Relaxed structures: Cmc21 BaZnF4(010) on I41/amd HfSiO4(100)

3 cells of BaZnF4(010) on 2 of HfSiO4(100), with [001] along [001]; the film is strained by +3.8% and +3.4% in the plane and −2.9% along its normal. The learned potential PET-MAD placed the film on the substrate, for up to three pairs of terminations. DFT then relaxed up to 6 Å on each side of the interface, with the rest of the substrate held and the rest of the film rigid, and the same atoms of each slab alone.

The interface (18 Ba, 72 F, 24 Hf, 96 O, 24 Si and 18 Zn atoms), relaxed in r2SCAN+rVV10:
252
Lattice="5.9625 0 0 0 13.114 0 0 0 53.76" pbc="T T F"
O 5.711 0 7.073
O 4.722 3.277 7.073
O 5.711 6.557 7.073
O 4.722 9.834 7.073
O 3.362 1.182 8.126
O 1.109 2.094 8.124
Si 5.926 3.277 8.129
O 1.108 4.462 8.123
O 3.361 5.371 8.124
Si 4.507 6.555 8.13
O 3.362 7.739 8.126
O 1.109 8.651 8.124
Si 5.926 9.834 8.129
O 1.108 11.019 8.123
O 3.361 11.928 8.124
Si 4.507 13.112 8.13
Hf 1.419 -0.001 8.306
Hf 3.05 3.277 8.306
Hf 1.419 6.556 8.306
Hf 3.05 9.835 8.306
O 4.947 3.279 9.478
O 5.487 6.555 9.478
O 4.947 9.836 9.478
O 5.487 13.112 9.478
O 2.587 3.279 10.325
O 1.883 6.555 10.326
O 2.587 9.836 10.325
O 1.883 13.112 10.326
Si 2.972 -0.001 11.538
Hf 5.941 0 11.529
O 4.043 1.214 11.541
O 0.427 2.063 11.542
Si 1.5 3.277 11.538
Hf 4.493 3.279 11.529
O 0.428 4.492 11.542
O 4.044 5.342 11.541
Si 2.972 6.556 11.538
Hf 5.941 6.557 11.529
O 4.043 7.771 11.541
O 0.427 8.62 11.542
Si 1.5 9.834 11.538
Hf 4.493 9.836 11.529
O 0.428 11.049 11.542
O 4.044 11.899 11.541
O 1.904 0 12.753
O 2.567 3.279 12.753
O 1.904 6.557 12.753
O 2.567 9.835 12.753
O 5.549 0 13.605
O 4.886 3.279 13.605
O 5.549 6.557 13.605
O 4.886 9.835 13.605
Hf 1.491 0 14.818
Si 4.472 0 14.818
O 3.395 1.213 14.818
O 1.077 2.065 14.818
Si 0 3.279 14.818
Hf 2.981 3.279 14.818
O 1.077 4.492 14.818
O 3.395 5.344 14.818
Hf 1.491 6.557 14.818
Si 4.472 6.557 14.818
O 3.395 7.77 14.818
O 1.077 8.622 14.818
Si 0 9.835 14.818
Hf 2.981 9.835 14.818
O 1.077 11.049 14.818
O 3.395 11.901 14.818
O 5.549 0 16.031
O 4.886 3.279 16.031
O 5.549 6.557 16.031
O 4.886 9.835 16.031
O 1.904 0 16.883
O 2.567 3.279 16.883
O 1.904 6.557 16.883
O 2.567 9.835 16.883
Hf 0 0 18.097
Si 2.981 0 18.097
O 4.058 1.213 18.097
O 0.414 2.065 18.097
Si 1.491 3.279 18.097
Hf 4.472 3.279 18.097
O 0.414 4.492 18.097
O 4.058 5.344 18.097
Hf 0 6.557 18.097
Si 2.981 6.557 18.097
O 4.058 7.77 18.097
O 0.414 8.622 18.097
Si 1.491 9.835 18.097
Hf 4.472 9.835 18.097
O 0.414 11.049 18.097
O 4.058 11.901 18.097
O 1.904 0 19.31
O 2.567 3.279 19.31
O 1.904 6.557 19.31
O 2.567 9.835 19.31
O 5.549 0 20.162
O 4.886 3.279 20.162
O 5.549 6.557 20.162
O 4.886 9.835 20.162
Si 0.013 9.836 21.347
Hf 1.498 0.008 21.371
O 3.412 1.211 21.385
O 1.071 2.064 21.374
Hf 2.978 3.279 21.388
Si 5.956 3.277 21.384
O 1.071 4.489 21.373
O 3.411 5.344 21.38
Hf 1.494 6.547 21.368
Si 4.488 6.559 21.393
O 3.417 7.779 21.373
O 1.075 8.621 21.358
Hf 2.968 9.835 21.363
O 1.075 11.051 21.357
O 3.416 11.892 21.375
Si 4.489 13.111 21.394
O 4.892 3.276 22.614
O 5.565 6.557 22.612
O 4.9 9.838 22.571
O 5.566 13.109 22.615
O 2.549 3.275 23.439
O 1.937 6.573 23.391
O 2.528 9.839 23.428
O 1.935 13.091 23.404
Hf 4.495 9.831 24.541
Si 2.995 6.568 24.62
O 4.085 7.78 24.598
O 4.087 11.888 24.616
Si 2.993 13.098 24.636
Hf 0.054 0 24.713
O 4.099 1.189 24.727
O 0.423 2.075 24.745
Si 1.537 3.275 24.724
Hf 4.486 3.276 24.693
O 0.423 4.475 24.744
O 4.097 5.36 24.719
Hf 0.056 6.552 24.715
O 0.43 8.65 24.797
Si 1.567 9.834 24.755
O 0.43 11.018 24.811
O 1.902 0.059 25.813
O 1.904 6.498 25.794
O 2.774 9.83 25.841
O 2.687 3.271 25.852
F 5.305 6.727 26.742
F 5.306 12.948 26.771
F 4.943 3.285 26.891
Ba 3.018 1.206 27.894
Ba 3.049 5.341 27.86
F 1.543 3.278 28.111
F 1.726 7.503 28.139
F 1.663 12.026 28.122
F 5.511 9.447 28.324
Ba 2.818 9.762 28.423
Zn 5.832 7.484 28.638
Zn 5.861 12.403 28.679
Zn 5.754 3.346 28.808
F 5.629 1.238 29.113
F 5.638 5.422 29.104
F 4.062 12.033 29.429
F 3.874 3.296 29.561
F 3.974 7.55 29.601
F 0.852 7.803 30.447
F 0.795 3.299 30.532
F 0.759 11.965 30.451
F 2.671 1.026 30.928
F 2.658 5.458 31.035
F 2.75 9.985 31.078
Zn 2.749 3.311 31.219
Zn 2.768 7.522 31.218
Zn 2.78 12.081 31.194
Ba 0.035 1.103 32.017
Ba 0.003 5.491 31.989
Ba 0.048 9.861 32.058
F 4.364 3.304 32.374
F 4.364 7.675 32.374
F 4.364 12.046 32.374
F 1.541 3.286 32.791
F 1.541 7.657 32.791
F 1.541 12.029 32.791
F 4.524 1.094 34.15
F 4.524 5.465 34.15
F 4.524 9.836 34.15
F 1.384 1.12 34.572
F 1.384 5.491 34.572
F 1.384 9.862 34.572
Ba 2.99 3.29 34.953
Ba 2.99 7.662 34.953
Ba 2.99 12.033 34.953
Zn 5.736 1.09 35.7
Zn 5.736 5.461 35.7
Zn 5.736 9.833 35.7
F 5.64 3.291 35.914
F 5.64 7.662 35.914
F 5.64 12.034 35.914
F 3.821 1.1 36.56
F 3.821 5.472 36.56
F 3.821 9.843 36.56
F 0.841 1.095 37.333
F 0.841 5.467 37.333
F 0.841 9.838 37.333
F 2.661 3.292 37.981
F 2.661 7.663 37.981
F 2.661 12.034 37.981
Zn 2.755 1.096 38.196
Zn 2.755 5.468 38.196
Zn 2.755 9.839 38.196
Ba 0.01 3.293 38.94
Ba 0.01 7.664 38.94
Ba 0.01 12.036 38.94
F 4.364 1.118 39.325
F 4.364 5.489 39.325
F 4.364 9.861 39.325
F 1.541 1.101 39.743
F 1.541 5.472 39.743
F 1.541 9.843 39.743
F 4.524 3.279 41.102
F 4.524 7.651 41.102
F 4.524 12.022 41.102
F 1.384 3.305 41.524
F 1.384 7.677 41.524
F 1.384 12.048 41.524
Ba 2.99 1.105 41.905
Ba 2.99 5.476 41.905
Ba 2.99 9.847 41.905
Zn 5.733 3.288 42.645
Zn 5.733 7.66 42.645
Zn 5.733 12.031 42.645
F 5.644 1.109 42.884
F 5.644 5.481 42.884
F 5.644 9.852 42.884
F 3.844 3.295 43.54
F 3.844 7.666 43.54
F 3.844 12.037 43.54
F 0.957 3.289 44.191
F 0.957 7.661 44.191
F 0.957 12.032 44.191
F 2.754 1.109 44.981
F 2.754 5.48 44.981
F 2.754 9.852 44.981
Zn 2.884 3.288 45.28
Zn 2.884 7.659 45.28
Zn 2.884 12.031 45.28
Ba 0.13 1.107 45.707
Ba 0.13 5.478 45.707
Ba 0.13 9.85 45.707
F 4.616 3.29 46.167
F 4.616 7.662 46.167
F 4.616 12.033 46.167
F 1.545 3.292 46.657
F 1.545 7.664 46.657
F 1.545 12.035 46.657

The strained slab of Cmc21 BaZnF4(010) alone (18 Ba, 72 F and 18 Zn atoms), relaxed in r2SCAN+rVV10:
108
Lattice="5.9625 0 0 0 13.114 0 0 0 33.6" pbc="T T F"
F 4.53 3.291 7.098
F 4.53 7.663 7.097
F 4.53 12.035 7.098
F 1.627 3.29 7.596
F 1.627 7.661 7.596
F 1.627 12.033 7.596
Ba 3.103 1.104 8.046
Ba 3.103 5.475 8.046
Ba 3.103 9.847 8.046
Zn 5.856 3.29 8.482
Zn 5.856 7.661 8.482
Zn 5.856 12.032 8.482
F 5.729 1.105 8.778
F 5.73 5.476 8.776
F 5.73 9.848 8.777
F 3.94 3.289 9.558
F 3.94 7.66 9.558
F 3.94 12.031 9.558
F 0.872 3.292 10.211
F 0.872 7.663 10.211
F 0.872 12.035 10.211
F 2.671 1.104 10.843
F 2.67 5.476 10.843
F 2.671 9.846 10.843
Zn 2.754 3.289 11.106
Zn 2.754 7.66 11.106
Zn 2.754 12.031 11.106
Ba 5.959 1.104 11.814
Ba 5.961 5.476 11.816
Ba 5.96 9.847 11.815
F 4.368 3.296 12.228
F 4.368 7.667 12.228
F 4.368 12.039 12.228
F 1.544 3.279 12.646
F 1.544 7.65 12.646
F 1.544 12.021 12.646
F 4.528 1.086 14.005
F 4.528 5.457 14.005
F 4.528 9.829 14.005
F 1.388 1.112 14.426
F 1.388 5.484 14.426
F 1.388 9.855 14.426
Ba 2.994 3.283 14.808
Ba 2.994 7.654 14.808
Ba 2.994 12.025 14.808
Zn 5.739 1.082 15.554
Zn 5.739 5.454 15.554
Zn 5.739 9.825 15.554
F 5.644 3.283 15.768
F 5.644 7.655 15.768
F 5.644 12.026 15.768
F 3.825 1.093 16.414
F 3.825 5.464 16.414
F 3.825 9.835 16.414
F 0.845 1.088 17.188
F 0.845 5.459 17.188
F 0.845 9.83 17.188
F 2.665 3.284 17.835
F 2.665 7.655 17.835
F 2.665 12.027 17.835
Zn 2.759 1.089 18.05
Zn 2.759 5.46 18.05
Zn 2.759 9.831 18.05
Ba 0.013 3.286 18.794
Ba 0.013 7.657 18.794
Ba 0.013 12.028 18.794
F 4.368 1.11 19.18
F 4.368 5.482 19.18
F 4.368 9.853 19.18
F 1.544 1.093 19.598
F 1.544 5.464 19.598
F 1.544 9.836 19.598
F 4.528 3.272 20.956
F 4.528 7.643 20.956
F 4.528 12.014 20.956
F 1.388 3.298 21.378
F 1.388 7.669 21.378
F 1.388 12.04 21.378
Ba 2.994 1.097 21.759
Ba 2.994 5.468 21.759
Ba 2.994 9.84 21.759
Zn 5.737 3.281 22.5
Zn 5.737 7.652 22.5
Zn 5.737 12.023 22.5
F 5.648 1.102 22.738
F 5.648 5.473 22.738
F 5.648 9.844 22.738
F 3.848 3.287 23.395
F 3.848 7.659 23.395
F 3.848 12.03 23.395
F 0.961 3.282 24.046
F 0.961 7.653 24.046
F 0.961 12.024 24.046
F 2.758 1.101 24.836
F 2.758 5.473 24.836
F 2.758 9.844 24.836
Zn 2.888 3.28 25.135
Zn 2.888 7.652 25.135
Zn 2.888 12.023 25.135
Ba 0.134 1.099 25.561
Ba 0.134 5.471 25.561
Ba 0.134 9.842 25.561
F 4.62 3.283 26.022
F 4.62 7.654 26.022
F 4.62 12.026 26.022
F 1.549 3.285 26.511
F 1.549 7.656 26.511
F 1.549 12.027 26.511
